Relaxed structures: In0.75Al0.1875Ga0.0625As0.75Sb0.25/In0.5Ga0.5Sb on GaSb(001)

Each layer is strained to the substrate's lattice, and an alloy is one quasirandom cell.

A superlattice of the two layers (Al5As17Ga14In29Sb31), relaxed in r2SCAN:
96
Lattice="8.6394 0 0 0 8.6394 0 0 0 37.7576" pbc="T T T"
In 0.026 4.4 0.604
Al 4.315 4.359 0.666
In 0.001 8.554 0.735
Al 4.328 8.585 0.809
Sb 6.422 4.345 2.224
As 2.237 8.491 2.198
As 6.408 8.603 2.178
Sb 2.238 4.464 2.29
In 2.123 2.029 3.687
In 6.533 2.049 3.771
Ga 2.198 6.625 3.839
In 6.445 6.585 3.872
As 0.118 6.54 5.221
As 0.038 2.107 5.28
As 4.206 6.647 5.339
Sb 4.296 2.039 5.401
In 0.116 4.337 6.718
In 4.209 4.446 6.795
Al 4.295 8.539 6.926
In 0.023 8.622 6.852
As 2.258 8.619 8.3
As 6.379 8.603 8.271
As 2.152 4.327 8.401
Sb 6.491 4.333 8.364
In 6.41 2.021 9.935
In 2.213 2.107 9.859
In 2.202 6.519 9.876
In 6.428 6.599 9.96
As 0.023 2.072 11.335
As 0.021 6.558 11.32
As 4.276 2.09 11.544
As 4.289 6.533 11.527
In 0.031 4.334 12.694
Al 4.294 4.322 12.722
In 0.049 8.609 12.944
Al 4.281 8.616 12.965
Sb 6.401 4.329 14.263
As 6.393 8.618 14.297
Sb 2.246 4.413 14.374
As 2.253 8.54 14.448
In 2.127 2.091 15.922
In 6.519 2.077 15.863
In 6.439 6.553 15.93
Ga 2.203 6.551 15.951
As 0.093 6.444 17.309
As 8.618 2.226 17.434
As 4.231 6.512 17.444
Sb 4.348 2.13 17.584
Ga 0.001 4.375 18.726
Ga 4.313 4.461 18.867
Ga 4.309 8.494 18.947
In 0 8.613 18.865
Sb 2.124 4.358 20.316
Sb 6.507 4.448 20.35
Sb 6.393 8.523 20.529
Sb 2.238 8.621 20.508
In 2.206 2.232 22.113
In 6.44 2.219 22.058
Ga 6.467 6.429 22.096
In 2.16 6.425 22.171
Sb 8.512 6.467 23.718
Sb 8.628 2.161 23.77
Sb 4.435 6.377 23.78
Sb 4.34 2.282 23.893
In 8.6 4.336 25.481
Ga 4.375 4.37 25.476
In 4.363 8.612 25.458
In 8.587 8.612 25.474
Sb 2.264 4.421 27.039
Sb 6.386 4.32 27.166
Sb 2.158 8.538 27.153
Sb 6.472 0.009 27.278
In 2.19 2.199 28.722
Ga 6.444 2.203 28.744
Ga 2.192 6.438 28.724
Ga 6.453 6.445 28.733
Sb 0 6.373 30.215
Sb 8.539 2.281 30.315
Sb 4.327 6.463 30.3
Sb 4.416 2.164 30.399
Ga 4.353 4.342 31.887
Ga 8.591 4.362 31.923
Ga 4.372 8.604 31.851
In 8.6 8.616 31.871
Sb 2.276 0.011 33.394
Sb 2.175 4.314 33.368
Sb 6.444 4.403 33.507
Sb 6.372 8.551 33.542
In 2.234 2.161 35.136
In 2.239 6.483 35.102
Ga 6.392 6.475 35.139
In 6.411 2.159 35.193
Sb 8.555 6.518 36.601
Sb 0.028 2.124 36.801
Sb 4.397 6.502 36.872
Sb 4.292 2.124 37.018
